Relaxed structures from a DFT study of NH2 adsorbed on Si-terminated Mo3Si(110)

They can include metastable forms and reference structures, such as a clean host or a free molecule. Learned potentials proposed many of the starting structures, and made any amorphous part.

A slab (H2Mo48NSi24), relaxed in rev-vdW-DF2 with the first 32 atoms held:
75
Lattice="11.9807 0 0 -3.9936 11.2955 0 0 0 22.5" pbc="T T F"
Si 5.99 0 6
Si 9.984 1.412 6
Si 1.997 2.824 6
Si 5.99 4.236 6
Si -1.997 5.648 6
Si 1.997 7.06 6
Si 5.99 8.472 6
Si -1.997 9.884 6
Mo 0.499 0.706 6.865
Mo 3.494 0.706 6.865
Mo -0.499 3.53 6.865
Mo 8.486 3.53 6.865
Mo 4.493 6.354 6.865
Mo 7.488 6.354 6.865
Mo 0.499 9.178 6.865
Mo 3.494 9.178 6.865
Mo 7.987 0.706 7.729
Mo 5.99 2.118 7.729
Mo 3.994 3.53 7.729
Mo 1.997 4.942 7.729
Mo 0 6.354 7.729
Mo -1.997 7.766 7.729
Mo 7.987 9.178 7.729
Mo 5.99 10.589 7.729
Mo 1.498 2.118 8.594
Mo 10.483 2.118 8.594
Mo 6.489 4.942 8.594
Mo 9.485 4.942 8.594
Mo 2.496 7.766 8.594
Mo 5.491 7.766 8.594
Mo -1.498 10.589 8.594
Mo 1.498 10.589 8.594
Si 0.009 0.018 9.447
Si 3.982 1.4 9.441
Si 7.987 2.831 9.443
Si 0 4.223 9.431
Si 4.001 5.657 9.435
Si 7.98 7.045 9.435
Si 0.009 8.485 9.433
Si 3.991 9.876 9.435
Mo 9.424 0.643 10.344
Mo 6.535 0.79 10.313
Mo 5.442 3.44 10.324
Mo 2.553 3.611 10.321
Mo 1.438 6.267 10.32
Mo -1.436 6.444 10.317
Mo -2.554 9.096 10.317
Mo 6.558 9.26 10.31
Mo 10.004 3.55 11.115
Mo 1.996 0.702 11.169
Mo 0.004 2.126 11.18
Mo 7.995 4.945 11.159
Mo 5.99 6.351 11.159
Mo 3.99 7.755 11.153
Mo 1.986 9.168 11.156
Mo 0.002 10.584 11.163
Mo 4.415 10.469 12.029
Mo 4.456 2.039 12.109
Mo 7.569 2.257 12.108
Mo 0.458 4.877 12.111
Mo 3.547 5.008 12.103
Mo 8.443 7.703 12.1
Mo -0.452 7.832 12.104
Mo 7.519 10.64 12.125
Si 6.061 0.074 12.694
Si 9.999 1.352 12.734
Si 2.059 2.886 12.693
Si 5.947 4.174 12.7
Si -1.947 5.705 12.685
Si 1.95 6.991 12.69
Si 6.034 8.529 12.68
Si -2.046 9.821 12.691
N 8.889 2.063 13.995
H 9.145 2.975 14.39
H 8.541 1.438 14.727

A slab (H2Mo48NSi24), relaxed in rev-vdW-DF2 with the first 32 atoms held:
75
Lattice="11.9807 0 0 -3.9936 11.2955 0 0 0 22.5" pbc="T T F"
Si 5.99 0 6
Si 9.984 1.412 6
Si 1.997 2.824 6
Si 5.99 4.236 6
Si -1.997 5.648 6
Si 1.997 7.06 6
Si 5.99 8.472 6
Si -1.997 9.884 6
Mo 0.499 0.706 6.865
Mo 3.494 0.706 6.865
Mo -0.499 3.53 6.865
Mo 8.486 3.53 6.865
Mo 4.493 6.354 6.865
Mo 7.488 6.354 6.865
Mo 0.499 9.178 6.865
Mo 3.494 9.178 6.865
Mo 7.987 0.706 7.729
Mo 5.99 2.118 7.729
Mo 3.994 3.53 7.729
Mo 1.997 4.942 7.729
Mo 0 6.354 7.729
Mo -1.997 7.766 7.729
Mo 7.987 9.178 7.729
Mo 5.99 10.589 7.729
Mo 1.498 2.118 8.594
Mo 10.483 2.118 8.594
Mo 6.489 4.942 8.594
Mo 9.485 4.942 8.594
Mo 2.496 7.766 8.594
Mo 5.491 7.766 8.594
Mo -1.498 10.589 8.594
Mo 1.498 10.589 8.594
Si 0.018 0.011 9.426
Si 3.984 1.398 9.444
Si 7.994 2.844 9.441
Si -0.004 4.226 9.433
Si 4.01 5.661 9.441
Si 7.98 7.05 9.42
Si 0.004 8.492 9.426
Si 3.985 9.877 9.432
Mo 9.418 0.629 10.314
Mo 6.542 0.795 10.319
Mo 5.434 3.449 10.325
Mo 2.563 3.609 10.319
Mo 1.448 6.265 10.314
Mo -1.447 6.43 10.306
Mo 6.545 9.251 10.306
Mo -2.568 9.075 10.362
Mo 1.996 0.707 11.178
Mo 0.005 2.135 11.155
Mo 9.989 3.539 11.153
Mo 8 4.966 11.173
Mo 6.009 6.374 11.173
Mo 4 7.773 11.153
Mo 2.011 9.188 11.155
Mo 0.001 10.589 11.178
Mo -0.394 7.823 12.025
Mo 7.507 10.708 12.025
Mo 4.451 2.059 12.115
Mo 7.533 2.195 12.104
Mo 0.467 4.884 12.108
Mo 3.552 5.009 12.104
Mo 4.449 10.54 12.108
Mo 8.418 7.669 12.21
Si 6.046 0.077 12.693
Si 9.929 1.376 12.682
Si 2.051 2.902 12.694
Si 5.951 4.18 12.691
Si -1.918 5.705 12.689
Si 1.982 6.996 12.682
Si 6.018 8.564 12.689
Si -2.037 9.826 12.708
N -2.798 8.749 14.048
H -2.146 8.22 14.638
H 8.467 9.188 14.639
